Relaxed crystal structures

Na6WO6 (R-3), relaxed in r2SCAN:
{"group": "R-3", "cell": {"a": 8.846, "c": 7.368}, "sites": [["W", "3a", 0, 0, 0], ["O", "18f", 0.0451, 0.1976, 0.1538], ["Na", "18f", 0.046, 0.2611, 0.6698]]}

Na7TaO6 (R3), relaxed in r2SCAN:
{"group": "R3", "cell": {"a": 6.393, "c": 15.334}, "sites": [["Ta", "3a", 0, 0, 0], ["Na", "3a", 0, 0, 0.3473], ["O", "9b", 0.2473, -0.038, 0.0747], ["O", "9b", 0.7398, -0.0009, 0.9264], ["Na", "9b", 0.6445, 0.0607, 0.1063], ["Na", "9b", 0.4007, 0.0064, 0.894]]}

Na2BeO2 (I-42d), relaxed in r2SCAN:
{"group": "I-42d", "cell": {"a": 4.828, "c": 8.302}, "sites": [["Be", "4a", 0, 0, 0], ["O", "8d", 0.1346, 0.25, 0.125], ["Na", "8d", 0.6215, 0.25, 0.125]]}

Na5BO4 (I222), relaxed in r2SCAN:
{"group": "I222", "cell": {"a": 4.949, "b": 8.675, "c": 5.617}, "sites": [["B", "2a", 0, 0, 0], ["Na", "2c", 0, 0, 0.5], ["O", "8k", 0.175, 0.1001, 0.1603], ["Na", "8k", 0.1349, 0.3463, 0.2924]]}

Na2BeO2 (C2/m), relaxed in r2SCAN:
{"group": "I2/m", "cell": {"a": 8.13, "b": 4.281, "c": 7.623, "beta": 87.24}, "sites": [["Be", "4i", 0.1217, 0, 0.021], ["O", "4i", 0.0352, 0, 0.8418], ["O", "4i", 0.2978, 0, 0.0691], ["Na", "4i", 0.4264, 0, 0.7983], ["Na", "4i", 0.1689, 0, 0.3567]]}
